Relaxed structures from a DFT study of these cases:
- bis(ethylcyclopentadienyl)ruthenium adsorbed on a full inhibitor layer of acetylacetone (enol) (bound by Hacac → C5H7O2* + ½ H2; 2.5 per nm²) on bare Ru(0001)
- the reaction Ru(EtCp)2 → C14H17Ru* + H* (by C-H scission; Ru(EtCp)2 = bis(ethylcyclopentadienyl)ruthenium) at a full inhibitor layer of acetylacetone (enol) (bound by Hacac → C5H7O2* + ½ H2; 2.5 per nm²) on bare Ru(0001)
- the reaction [C5H6O2]H* + Ru(EtCp)2 → [C5H6O2]Ru(EtCp)* + EtCpH (Ru(EtCp)2 = bis(ethylcyclopentadienyl)ruthenium) at a full inhibitor layer of acetylacetone (enol) (bound by Hacac → C5H7O2* + ½ H2; 2.5 per nm²) on bare Ru(0001)
- bis(ethylcyclopentadienyl)ruthenium adsorbed on a full inhibitor layer of acetylacetone (enol) (bound by Hacac → C5H7O2* + ½ H2; 2.5 per nm²), less one molecule per cell, on bare Ru(0001)
- the reaction Ru(EtCp)2 → C14H17Ru* + H* (by C-H scission; Ru(EtCp)2 = bis(ethylcyclopentadienyl)ruthenium) at a full inhibitor layer of acetylacetone (enol) (bound by Hacac → C5H7O2* + ½ H2; 2.5 per nm²), less one molecule per cell, on bare Ru(0001)
- the reaction [C5H6O2]H* + Ru(EtCp)2 → [C5H6O2]Ru(EtCp)* + EtCpH (Ru(EtCp)2 = bis(ethylcyclopentadienyl)ruthenium) at a full inhibitor layer of acetylacetone (enol) (bound by Hacac → C5H7O2* + ½ H2; 2.5 per nm²), less one molecule per cell, on bare Ru(0001)

They can include metastable forms and reference structures, such as a clean host or a free molecule. Learned potentials proposed many of the starting structures, and made any amorphous part.

A slab (C22H29O6Ru101), relaxed in r2SCAN+rVV10 with the first 50 atoms held:
158
Lattice="13.485 0 0 -6.7425 11.6784 0 0 0 27.5" pbc="T T F"
Ru 0 1.557 6
Ru 2.697 1.557 6
Ru 5.394 1.557 6
Ru 8.091 1.557 6
Ru 10.788 1.557 6
Ru -1.349 3.893 6
Ru 1.348 3.893 6
Ru 4.045 3.893 6
Ru 6.742 3.893 6
Ru 9.439 3.893 6
Ru -2.697 6.229 6
Ru 0 6.229 6
Ru 2.697 6.229 6
Ru 5.394 6.229 6
Ru 8.091 6.229 6
Ru -4.046 8.564 6
Ru -1.349 8.564 6
Ru 1.348 8.564 6
Ru 4.045 8.564 6
Ru 6.742 8.564 6
Ru -5.394 10.9 6
Ru -2.697 10.9 6
Ru 0 10.9 6
Ru 2.697 10.9 6
Ru 5.394 10.9 6
Ru 1.348 0.779 8.126
Ru 4.045 0.779 8.126
Ru 6.742 0.779 8.126
Ru 9.439 0.779 8.126
Ru 12.136 0.779 8.126
Ru 0 3.114 8.126
Ru 2.697 3.114 8.126
Ru 5.394 3.114 8.126
Ru 8.091 3.114 8.126
Ru 10.788 3.114 8.126
Ru -1.349 5.45 8.126
Ru 1.348 5.45 8.126
Ru 4.045 5.45 8.126
Ru 6.742 5.45 8.126
Ru 9.439 5.45 8.126
Ru -2.697 7.786 8.126
Ru 0 7.786 8.126
Ru 2.697 7.786 8.126
Ru 5.394 7.786 8.126
Ru 8.091 7.786 8.126
Ru -4.046 10.121 8.126
Ru -1.349 10.121 8.126
Ru 1.348 10.121 8.126
Ru 4.045 10.121 8.126
Ru 6.742 10.121 8.126
Ru 2.687 1.549 10.237
Ru -0.006 1.555 10.236
Ru 5.402 1.564 10.226
Ru -1.344 3.895 10.25
Ru 1.349 3.897 10.239
Ru 4.046 3.898 10.242
Ru -2.707 6.231 10.247
Ru 2.71 6.218 10.25
Ru 5.394 6.223 10.239
Ru 1.352 8.572 10.246
Ru 0.012 10.912 10.243
Ru 2.712 10.903 10.224
Ru 8.101 1.55 10.26
Ru 10.784 1.55 10.251
Ru 6.745 3.895 10.251
Ru 9.438 3.893 10.25
Ru 0.01 6.218 10.26
Ru 8.09 6.238 10.265
Ru -4.052 8.564 10.25
Ru -1.363 8.573 10.255
Ru 4.044 8.557 10.27
Ru 6.75 8.567 10.275
Ru -5.39 10.906 10.267
Ru -2.707 10.907 10.258
Ru 5.382 10.903 10.254
Ru 1.332 0.792 12.332
Ru 4.008 0.817 12.294
Ru 6.688 0.786 12.29
Ru 12.178 0.767 12.293
Ru 0.007 3.079 12.275
Ru 2.699 3.086 12.267
Ru 5.375 3.093 12.258
Ru 8.086 3.107 12.32
Ru 10.84 3.098 12.273
Ru -1.337 5.432 12.272
Ru 6.744 5.422 12.282
Ru 9.471 5.41 12.338
Ru -2.663 7.776 12.298
Ru -0.011 7.791 12.251
Ru 2.676 7.811 12.297
Ru 5.386 7.782 12.32
Ru -1.354 10.137 12.274
Ru 1.303 10.102 12.313
Ru 4.079 10.131 12.287
Ru 6.685 10.148 12.298
Ru 1.302 5.459 12.368
Ru 8.076 7.796 12.374
Ru -4.028 10.172 12.433
Ru 9.498 0.8 12.462
Ru 4.091 5.374 12.471
O -2.665 7.59 14.348
O 6.781 0.658 14.395
C 4.844 5.883 14.438
C -3.78 6.907 14.428
O 2.597 7.61 14.402
C 0.77 10.061 14.44
C 1.044 11.461 14.435
Ru 2.829 0.086 14.524
C 9.417 1.703 14.459
O 8.325 2.616 14.516
H 6.898 5.122 14.54
C 9.773 5.474 14.494
C 1.016 5.815 14.538
C 2.353 6.299 14.46
O 5.071 7.287 14.498
O -4.163 9.734 14.481
C 9.131 0.305 14.558
H 7.521 1.999 14.578
H 2.177 2.919 14.646
C 3.5 5.417 14.561
C 8.414 7.572 14.57
H 4.127 7.664 14.572
H 11.064 3.12 14.659
C 8.256 8.968 14.655
H -0.267 9.798 14.669
H -2.727 5.132 14.805
H 0.265 6.559 14.801
H 6.778 10.526 14.814
H 1.504 9.397 14.885
H 4.777 2.152 15.04
H 3.347 4.451 15.022
H 0.863 4.848 15.007
H 8.96 4.945 14.982
H 7.603 6.986 14.976
H 3.145 11.324 14.972
C 5.949 5.118 15.103
H 11.402 1.483 15.204
C 10.625 2.248 15.161
H 5.667 4.071 15.213
C 2.542 2.099 15.254
C 7.07 9.592 15.314
H 6.229 8.907 15.355
C 3.898 1.709 15.484
C 1.692 1.215 16.001
H 0.614 1.252 16.03
H 6.156 5.542 16.094
H 10.347 2.56 16.175
H -1.073 11.145 16.168
H 7.365 9.862 16.336
C 3.904 0.612 16.413
C 2.544 0.33 16.72
C -1.64 11.603 16.979
H 6.387 1.669 17.067
H -4.521 11.191 17.35
H -1.974 10.796 17.636
C 6.018 0.888 17.735
H 6.882 0.358 18.138
H 5.494 1.37 18.563
